Relaxed surfaces of Y2Ti2O7 (Fd-3m)

Miller indices refer to the conventional cell with roughly a = 10.0 Å. A slab's termination, or an adsorbate's site, needn't be the most stable one. Unless it was free, the lattice is the bulk crystal's, which may come from another functional.

A (110) slab (42 O, 12 Ti and 12 Y atoms), relaxed in r2SCAN with the first 26 atoms held:
66
Lattice="7.1379 0 0 0 10.0946 0 0 0 26.0069" pbc="T T F"
Ti 1.784 2.524 11.219
Y 5.353 2.524 11.219
Y 1.784 7.571 11.219
Ti 5.353 7.571 11.219
O 0.324 3.785 11.543
O 3.245 3.785 11.543
O 3.893 6.309 11.543
O 6.814 6.309 11.543
Y 0 0 13.003
Y 3.569 0 13.003
O 5.353 1.262 13.003
O 1.784 1.72 13.003
O 5.353 4.244 13.003
Ti 0 5.047 13.003
Ti 3.569 5.047 13.003
O 1.784 5.851 13.003
O 5.353 8.375 13.003
O 1.784 8.833 13.003
O 0.324 3.785 14.464
O 3.245 3.785 14.464
O 3.893 6.309 14.464
O 6.814 6.309 14.464
Ti 1.784 2.524 14.788
Y 5.353 2.524 14.788
Y 1.784 7.571 14.788
Ti 5.353 7.571 14.788
O 0.245 3.705 7.415
O 3.324 3.705 7.415
Y 5.353 2.319 7.762
Ti 1.784 2.758 7.761
O 0.335 1.18 7.998
O 3.234 1.18 7.998
O 5.353 0.661 9.365
O 5.353 3.634 9.408
O 5.353 6.548 9.434
Ti 0.106 0.134 9.506
Ti 3.463 0.134 9.506
O 1.784 3.278 9.498
Y 3.608 5.12 9.477
Y 7.099 5.12 9.477
O 1.784 6.23 9.502
O 1.784 9.381 9.469
O 0.287 1.283 10.933
O 3.282 1.283 10.933
O 3.898 8.836 10.859
O 6.809 8.836 10.859
O 0.287 1.283 15.074
O 3.282 1.283 15.074
O 3.898 8.836 15.147
O 6.809 8.836 15.147
Ti 0.106 0.134 16.501
Ti 3.463 0.134 16.501
O 1.784 3.278 16.509
Y 3.608 5.12 16.53
Y 7.099 5.12 16.53
O 1.784 6.23 16.505
O 1.784 9.381 16.538
O 5.353 0.661 16.642
O 5.353 3.634 16.599
O 5.353 6.548 16.573
O 0.335 1.18 18.009
O 3.234 1.18 18.009
Y 5.353 2.319 18.245
Ti 1.784 2.758 18.246
O 0.245 3.705 18.592
O 3.324 3.705 18.592

A (331) slab (70 O, 20 Ti and 20 Y atoms), relaxed in r2SCAN with the first 44 atoms held:
110
Lattice="7.1379 0 0 3.569 15.5568 0 0 0 26.7208" pbc="T T F"
O 1.784 6.514 11.334
Ti 3.569 5.731 11.518
Ti 7.138 5.731 11.518
Y 5.353 13.51 11.518
Ti 8.922 13.51 11.518
O 5.353 4.949 11.703
O 3.245 12.356 12.123
O 7.462 12.356 12.123
O 1.784 2.493 12.282
O 5.353 2.047 12.387
Y 3.569 0.819 12.676
Y 7.138 0.819 12.676
O 3.893 7.295 12.65
O 6.814 7.295 12.65
Ti 5.353 8.597 12.676
Y 8.922 8.597 12.676
O 3.893 9.9 12.702
O 6.814 9.9 12.702
O 5.353 15.147 12.966
O 8.922 14.701 13.071
O 3.245 4.838 13.229
O 7.462 4.838 13.229
O 5.353 12.245 13.65
Ti 1.784 3.684 13.834
Y 5.353 3.684 13.834
Ti 3.569 11.463 13.834
Ti 7.138 11.463 13.834
O 8.922 10.681 14.019
O 3.245 2.531 14.439
O 7.462 2.531 14.439
O 5.353 8.224 14.598
O 1.784 7.778 14.703
O 3.893 0.074 15.018
O 6.814 0.074 15.018
Y 3.569 6.55 14.992
Y 7.138 6.55 14.992
O 3.245 13.026 14.966
O 7.462 13.026 14.966
Y 5.353 14.329 14.992
Ti 8.922 14.329 14.992
O 5.353 5.322 15.282
O 1.784 4.876 15.387
O 3.893 10.57 15.545
O 6.814 10.57 15.545
O 5.353 6.482 7.682
O 1.784 6.152 7.813
O 3.313 11.699 7.982
O 7.394 11.699 7.982
O 3.27 14.243 7.993
O 7.437 14.243 7.993
Ti 8.922 12.694 8.137
Y 5.353 13.009 8.061
O 5.353 3.728 8.326
Y 3.607 5.052 8.279
Y 7.1 5.052 8.279
O 1.784 3.367 8.351
O 3.779 8.85 8.652
O 6.928 8.85 8.652
Ti 5.353 7.823 8.943
O 5.353 0.683 9.152
Y 1.784 7.738 9.217
Ti 7.223 15.473 9.349
Ti 10.622 15.473 9.349
O 5.353 14.799 9.438
O 3.937 6.604 9.896
O 6.77 6.604 9.896
O 5.353 11.979 9.961
O 8.922 12.463 9.959
Ti 1.784 2.922 10.072
Y 3.634 10.514 10.056
Y 7.073 10.514 10.056
O 3.219 1.558 10.228
O 7.488 1.558 10.228
Y 5.353 2.8 10.198
O 3.24 4.158 10.411
O 7.466 4.158 10.411
O 8.922 9.494 10.68
O 5.353 9.047 10.769
O 7.434 14.678 11.011
O 10.411 14.678 11.011
O 5.353 2.46 16.009
Y 8.922 9.612 16.002
Ti 3.591 1.549 16.161
Ti 7.116 1.549 16.161
Ti 5.353 9.643 16.202
O 1.784 0.866 16.376
O 3.702 8.322 16.869
O 7.005 8.322 16.869
O 8.922 13.852 16.901
O 5.353 13.607 17.025
Ti 1.784 4.384 17.119
Y 5.353 4.233 17.213
O 3.2 3.271 17.276
O 7.507 3.271 17.276
Y 3.552 12.3 17.322
Y 7.155 12.3 17.322
O 3.4 5.753 17.522
O 7.307 5.753 17.522
O 8.922 11.079 17.567
O 5.353 10.78 17.678
O 3.97 0.697 17.801
O 6.737 0.697 17.801
Ti 3.565 7.351 18.346
Ti 7.142 7.351 18.346
Y 5.353 15.257 18.324
Ti 8.922 14.85 18.401
O 5.353 7.278 19.004
O 1.784 7.593 18.963
O 3.351 13.979 18.982
O 7.355 13.979 18.982

A (111) slab (28 O, 8 Ti and 8 Y atoms), relaxed in r2SCAN with the first 18 atoms held:
44
Lattice="7.1379 0 0 -3.569 6.1816 0 0 0 25.4992" pbc="T T F"
O 1.784 0.656 11.093
O -0.324 4.308 11.093
O 3.893 4.308 11.093
Ti 0 0 11.557
Ti 3.569 0 11.557
Ti -1.784 3.091 11.557
Y 1.784 3.091 11.557
O -0.324 1.873 12.021
O 3.893 1.873 12.021
O 1.784 5.525 12.021
O -1.784 3.465 13.478
O -3.245 5.995 13.478
O -0.324 5.995 13.478
O 1.784 3.091 13.743
Y 0 2.061 14.471
Y 3.569 2.061 14.471
Ti -1.784 5.151 14.471
Y 1.784 5.151 14.471
O -0.228 1.929 7.817
O 3.797 1.929 7.817
O 1.784 5.414 7.817
O -1.784 5.151 8.051
Ti 5.353 1.03 8.423
Y 1.784 1.016 8.686
Y -0.013 4.128 8.686
Y 3.582 4.128 8.686
O 1.784 3.091 9.484
O 3.944 0.217 9.792
O 6.763 0.217 9.792
O 5.353 2.658 9.792
O 5.353 1.03 15.506
O 1.784 0.752 15.566
O -0.241 4.26 15.566
O 3.81 4.26 15.566
Ti 1.784 0.953 17.384
O 0.381 2.281 17.436
O 3.188 2.281 17.436
Ti -0.067 4.16 17.384
Ti 3.636 4.16 17.384
O 1.784 4.711 17.436
Y 5.353 1.03 17.647
O -1.784 3.507 17.98
O -3.209 5.974 17.98
O -0.36 5.974 17.98

A (100) slab (42 O, 12 Ti and 12 Y atoms), relaxed in r2SCAN:
66
Lattice="7.1379 0 0 0 7.1379 0 0 0 30.4418" pbc="T T F"
O 4.218 2.038 7.332
O 4.218 5.1 7.332
Y 3.752 0 7.664
Ti 3.884 3.569 8.151
O 6.925 1.914 8.939
O 2.278 3.569 8.928
O 6.925 5.224 8.939
O 2.183 0 8.998
O 5.046 0 9.429
O 4.887 3.569 9.816
Ti 5.598 1.73 10.003
Ti 5.598 5.408 10.003
Y 1.581 1.756 10.153
Y 1.581 5.382 10.153
O 3.796 1.541 11.371
O 3.796 5.597 11.371
O 6.668 1.645 11.506
O 1.652 3.569 11.521
O 6.668 5.493 11.506
O 1.638 0 11.894
Ti 3.519 0 12.414
Y 3.454 3.569 12.632
Ti 7.053 0 12.853
Y 0.074 3.569 12.933
O 5.245 0 13.451
O 3.18 1.447 13.941
O 5.252 3.569 13.934
O 3.18 5.691 13.941
O 0.255 1.428 14.003
O 0.255 5.71 14.003
O 1.772 3.569 14.416
Ti 1.88 1.784 15.221
Y 5.173 1.784 15.221
Ti 1.88 5.353 15.221
Y 5.173 5.353 15.221
O 1.772 0 16.026
O 0.255 2.141 16.439
O 0.255 4.997 16.439
O 5.252 0 16.508
O 3.18 2.122 16.501
O 3.18 5.016 16.501
O 5.245 3.569 16.991
Y 0.074 0 17.509
Ti 7.053 3.569 17.589
Y 3.454 0 17.81
Ti 3.519 3.569 18.028
O 1.638 3.569 18.548
O 1.652 0 18.921
O 6.668 1.924 18.935
O 6.668 5.214 18.935
O 3.796 2.028 19.071
O 3.796 5.11 19.071
Y 1.581 1.813 20.289
Y 1.581 5.325 20.289
Ti 5.598 1.839 20.439
Ti 5.598 5.299 20.439
O 4.887 0 20.626
O 5.046 3.569 21.012
O 2.183 3.569 21.443
O 2.278 0 21.514
O 6.925 1.655 21.503
O 6.925 5.483 21.503
Ti 3.884 0 22.291
Y 3.752 3.569 22.777
O 4.218 1.531 23.11
O 4.218 5.607 23.11

A (111) slab (112 O, 32 Ti and 32 Y atoms), relaxed in r2SCAN with the first 76 atoms held:
176
Lattice="14.2759 0 0 -7.1379 12.3633 0 0 0 26.9562" pbc="T T F"
Ti 0 0 11.557
Ti 3.569 0 11.557
Ti 7.138 0 11.557
Ti 10.707 0 11.557
Ti -1.784 3.091 11.557
Y 1.784 3.091 11.557
Ti 5.353 3.091 11.557
Y 8.922 3.091 11.557
Ti -3.569 6.182 11.557
Ti 0 6.182 11.557
Ti 3.569 6.182 11.557
Ti 7.138 6.182 11.557
Ti -5.353 9.272 11.557
Y -1.784 9.272 11.557
Ti 1.784 9.272 11.557
Y 5.353 9.272 11.557
O -0.324 1.873 12.021
O 3.893 1.873 12.021
O 6.814 1.873 12.021
O 11.031 1.873 12.021
O 1.784 5.525 12.021
O 8.922 5.525 12.021
O -3.893 8.055 12.021
O 0.324 8.055 12.021
O 3.245 8.055 12.021
O 7.462 8.055 12.021
O -1.784 11.707 12.021
O 5.353 11.707 12.021
O -1.784 3.465 13.478
O 5.353 3.465 13.478
O -3.245 5.995 13.478
O -0.324 5.995 13.478
O 3.893 5.995 13.478
O 6.814 5.995 13.478
O -5.353 9.647 13.478
O 1.784 9.647 13.478
O -6.814 12.176 13.478
O -3.893 12.176 13.478
O 0.324 12.176 13.478
O 3.245 12.176 13.478
O 1.784 3.091 13.743
O 8.922 3.091 13.743
O -1.784 9.272 13.743
O 5.353 9.272 13.743
Y 0 2.061 14.471
Y 3.569 2.061 14.471
Y 7.138 2.061 14.471
Y 10.707 2.061 14.471
Ti -1.784 5.151 14.471
Y 1.784 5.151 14.471
Ti 5.353 5.151 14.471
Y 8.922 5.151 14.471
Y -3.569 8.242 14.471
Y 0 8.242 14.471
Y 3.569 8.242 14.471
Y 7.138 8.242 14.471
Ti -5.353 11.333 14.471
Y -1.784 11.333 14.471
Ti 1.784 11.333 14.471
Y 5.353 11.333 14.471
O 5.353 1.03 15.2
O 12.491 1.03 15.2
O 1.784 7.212 15.2
O 8.922 7.212 15.2
O 1.784 0.656 15.464
O 8.922 0.656 15.464
O -0.324 4.308 15.464
O 3.893 4.308 15.464
O 6.814 4.308 15.464
O 11.031 4.308 15.464
O -1.784 6.838 15.464
O 5.353 6.838 15.464
O -3.893 10.49 15.464
O 0.324 10.49 15.464
O 3.245 10.49 15.464
O 7.462 10.49 15.464
O -0.212 1.882 7.731
O 3.781 1.882 7.731
O 1.784 5.409 7.73
O -3.83 8.148 7.731
O 0.223 8.113 7.73
O 3.346 8.113 7.73
O 7.399 8.148 7.731
O -1.833 11.606 7.731
O 5.402 11.606 7.731
O -1.796 5.145 7.935
O 5.365 5.145 7.935
O -5.353 11.333 7.932
O 1.784 11.347 7.935
Ti 1.784 7.212 8.391
Ti 5.059 0.861 8.578
Ti 12.785 0.861 8.578
Y 1.784 1.022 8.596
Ti 8.922 7.551 8.578
Y -3.576 10.307 8.596
Y 7.145 10.307 8.596
Y 0.042 4.216 8.657
Y 3.527 4.216 8.657
Y -1.681 7.2 8.657
Y 5.25 7.2 8.657
Y 0.062 10.219 8.657
Y 3.507 10.219 8.657
Y 8.922 0.82 8.968
Y 6.955 4.226 8.968
Y 10.889 4.226 8.968
O 8.922 3.091 9.105
O 1.784 3.085 9.424
O -1.79 9.276 9.424
O 5.359 9.276 9.424
O 6.848 0.332 9.586
O 10.997 0.332 9.586
O 5.496 2.673 9.586
O 12.349 2.673 9.586
O 7.571 6.267 9.586
O 10.274 6.267 9.586
O 3.809 0.139 9.654
O 14.036 0.139 9.654
O 0.318 6.365 9.671
O 3.251 6.365 9.671
O 1.784 8.905 9.671
O 8.922 8.995 9.654
O 1.784 0.643 11.143
O -0.375 4.291 11.073
O 3.944 4.291 11.073
O -1.825 6.802 11.073
O 5.394 6.802 11.073
O -3.904 10.496 11.143
O 0.335 10.543 11.073
O 3.234 10.543 11.073
O 7.473 10.496 11.143
O 8.922 0.696 11.168
O 6.848 4.288 11.168
O 10.997 4.288 11.168
O 1.784 5.053 16.626
O -0.086 8.292 16.626
O 3.655 8.292 16.626
O 0.262 2.18 16.87
O 3.307 2.18 16.87
O -3.335 8.41 16.87
O 6.904 8.41 16.87
O -1.812 11.046 16.87
O 5.381 11.046 16.87
O 7.458 2.245 17.123
O 10.387 2.245 17.123
O 8.922 4.782 17.123
Ti 8.922 0.815 17.301
Ti 1.784 1.003 17.269
Ti 6.952 4.229 17.301
Ti 10.893 4.229 17.301
Ti -3.592 10.316 17.269
Ti 7.161 10.316 17.269
Y 5.394 1.054 17.417
Y 12.45 1.054 17.417
Ti 0.213 4.168 17.417
Ti 3.356 4.168 17.417
Y 1.784 7.212 17.363
Y 8.922 7.165 17.417
Ti -1.637 7.373 17.417
Ti 5.206 7.373 17.417
Ti -0.066 10.094 17.417
Ti 3.635 10.094 17.417
O -1.724 3.529 17.851
O 5.292 3.529 17.851
O -3.159 6.015 17.851
O -0.312 6.002 17.904
O 3.881 6.002 17.904
O 6.728 6.015 17.851
O 1.784 9.633 17.904
O -5.353 9.715 17.855
O -6.754 12.142 17.855
O -3.953 12.142 17.855
O 0.349 12.091 17.851
O 3.22 12.091 17.851
O 1.784 3.661 18.458
O -1.291 8.987 18.458
O 4.859 8.987 18.458
